Relaxed structures: F-43m ZnS(110) on Ia-3 Y2O3(110)

4 cells of ZnS(110) on 1 of Y2O3(110), with [1-1-1] along [1-1-1]; the film is strained by −1.5% and −1.5% in the plane and +1.2% along its normal. The learned potential PET-MAD placed the film on the substrate, for up to three pairs of terminations. DFT then relaxed up to 6 Å on each side of the interface, with the rest of the substrate held and the rest of the film rigid, and the same atoms of each slab alone.

The slab of Ia-3 Y2O3(110) alone (60 O and 40 Y atoms), relaxed in r2SCAN+rVV10:
100
Lattice="9.167 0 0 -3.0557 8.6428 0 0 0 30.24" pbc="T T F"
O 0.858 4.26 6.522
O 3.828 2.338 6.585
Y 4.315 0.217 6.711
O 6.652 5.924 6.74
O 2.449 6.985 6.783
Y 1.542 2.227 6.89
Y 4.61 6.529 6.917
O 2.268 0.02 7.129
O -0.659 1.963 7.093
Y -1.24 4.171 7.064
Y 1.724 5.346 8.231
O 5.252 0.819 8.53
O 4.039 5.229 8.508
Y -1.715 7.266 8.541
O 5.252 7.834 8.466
Y 4.409 2.998 8.621
O 2.087 3.108 8.808
O 6.603 3.384 8.763
O -0.465 5.402 8.764
Y 7.477 1.26 8.868
O -0.732 8.544 10.178
O 2.057 6.441 10.253
Y 4.379 6.633 10.298
O -0.462 2.312 10.444
Y 4.58 0.002 10.531
Y -1.515 4.332 10.517
O 6.586 6.342 10.579
Y 1.736 2.026 10.748
O 4.054 2.213 10.749
O 6.852 0.077 10.841
Y -1.329 7.422 12.138
O 6.584 3.242 12.217
O 4.05 5.587 12.226
O -0.473 5.26 12.299
Y 7.838 1.361 12.381
Y 1.726 5.683 12.381
O 0.862 0.806 12.545
O 2.061 3.468 12.463
O 0.861 7.841 12.536
Y 4.385 3.381 12.624
O 3.917 8.638 13.933
Y 7.441 4.462 14.009
O -2.329 6.713 14.014
O 3.783 1.839 14.171
Y 1.528 2.161 14.252
O -0.727 2.482 14.334
Y 4.583 6.482 14.252
O 2.329 6.251 14.49
Y 1.726 8.502 14.495
O 5.25 4.326 14.572
Y 7.838 0.94 15.88
O 0.994 0.853 16.041
O 2.194 3.515 15.96
O -0.862 5.123 15.968
Y 4.385 2.96 16.123
Y -1.726 7.282 16.123
O 0.473 7.704 16.206
O 5.638 1.08 16.287
O 5.117 7.377 16.279
Y 1.329 5.542 16.367
O 5.385 4.231 17.675
O 8.173 2.119 17.757
Y 1.329 2.301 17.751
O 2.583 6.624 17.913
Y 4.583 0 17.995
Y -1.528 4.321 17.995
O 3.529 2.018 18.076
Y 4.782 6.342 18.238
O -2.061 6.524 18.233
O 0.727 4.412 18.314
Y 4.793 3.115 19.62
O 0.998 1.24 19.703
O 0.459 7.548 19.69
O 5.643 0.93 19.78
Y 7.832 1.362 19.843
Y 1.741 5.671 19.857
O 5.118 7.792 19.944
O 6.986 3.544 20.047
O 3.924 5.138 20.028
Y -1.748 7.698 20.073
O 3.76 2.349 21.44
O 0.883 4.272 21.433
Y 4.386 0.099 21.482
O 6.822 6.175 21.685
Y 1.519 2.126 21.766
Y 4.535 6.5 21.832
O 2.305 6.778 21.801
O 8.413 1.903 21.956
Y -1.344 4.182 22.083
O -0.862 8.614 22.092
O 3.974 5.047 23.313
Y 1.739 5.125 23.28
O 5.274 0.8 23.379
Y -1.738 7.242 23.449
Y 4.355 2.945 23.461
O 5.352 7.918 23.499
O 6.586 3.253 23.621
Y 7.311 1.184 23.656
O 2.114 2.973 23.716
O -0.366 5.616 23.692

The slab of Ia-3 Y2O3(110) alone (60 O and 40 Y atoms), relaxed in r2SCAN+rVV10:
100
Lattice="9.167 0 0 -3.0557 8.6428 0 0 0 30.24" pbc="T T F"
O 5.155 0.825 6.521
O 5.423 8.007 6.535
Y 1.737 5.123 6.569
O 3.927 5.138 6.609
O -0.431 5.522 6.731
Y 4.38 2.929 6.769
Y -1.753 7.263 6.783
Y 7.308 1.183 6.942
O 2.05 3.072 6.855
O 6.492 3.27 6.917
Y 4.395 6.605 8.147
O -0.757 8.548 8.147
O 2.039 6.404 8.278
O -0.489 2.272 8.432
Y -1.496 4.283 8.398
Y 1.501 8.625 8.465
O 6.604 6.33 8.553
Y 1.686 2.013 8.75
O 6.793 0.095 8.8
O 4.019 2.173 8.793
O 6.594 3.25 10.211
O 4.067 5.609 10.19
Y -1.328 7.403 10.164
O -0.473 5.261 10.295
Y 7.82 1.367 10.374
Y 1.728 5.679 10.394
O 0.85 0.788 10.55
O 2.052 3.471 10.461
O 0.835 7.836 10.536
Y 4.398 3.394 10.615
O 3.917 8.638 11.924
Y 7.441 4.462 12
O -2.329 6.713 12.005
O 3.783 1.839 12.162
Y 1.528 2.161 12.243
Y 4.583 6.482 12.243
O -0.727 2.482 12.325
O 2.329 6.251 12.481
Y 1.726 8.502 12.487
O 5.25 4.326 12.563
Y 7.838 0.94 13.871
O 0.994 0.853 14.032
O 2.194 3.515 13.951
O -0.862 5.123 13.959
Y 4.385 2.96 14.115
Y -1.726 7.282 14.115
O 0.473 7.704 14.197
O 5.638 1.08 14.278
O 5.117 7.377 14.27
Y 1.329 5.542 14.358
O 8.173 2.119 15.748
Y 1.329 2.301 15.743
O 5.385 4.231 15.666
O 2.583 6.624 15.904
Y 4.583 0 15.986
Y -1.528 4.321 15.986
O 3.529 2.018 16.067
Y 4.782 6.342 16.229
O -2.061 6.524 16.224
O 0.727 4.412 16.305
Y 4.782 3.101 17.614
O 0.994 1.265 17.702
O 0.473 7.563 17.693
O 5.638 0.939 17.774
Y 7.838 1.361 17.857
Y 1.726 5.683 17.857
O 5.117 7.789 17.939
O 6.973 3.52 18.012
O 3.917 5.128 18.021
Y -1.726 7.703 18.1
O 0.847 4.325 19.401
Y 4.383 0.15 19.485
O 3.789 2.396 19.488
Y 1.529 2.155 19.704
O 6.839 6.162 19.663
Y 4.59 6.494 19.717
O 2.331 6.817 19.796
Y -1.316 4.175 19.938
O 8.444 1.928 19.984
O -0.87 8.639 20.058
O 5.285 0.844 21.429
Y 1.753 5.3 21.362
O 4.039 5.189 21.472
O 5.244 7.845 21.47
Y 4.405 2.992 21.613
O 2.082 3.055 21.708
O 6.633 3.388 21.723
Y -1.748 7.281 21.688
O -0.479 5.397 21.773
Y 7.513 1.247 21.997
O 2.07 6.516 23.139
O -0.738 8.633 23.092
Y 4.343 6.706 23.161
Y 4.637 0.034 23.344
Y -1.502 4.357 23.312
O -0.344 2.474 23.436
Y 1.815 1.98 23.522
O 6.414 6.078 23.486
O 6.78 0.071 23.719
O 3.981 2.218 23.655
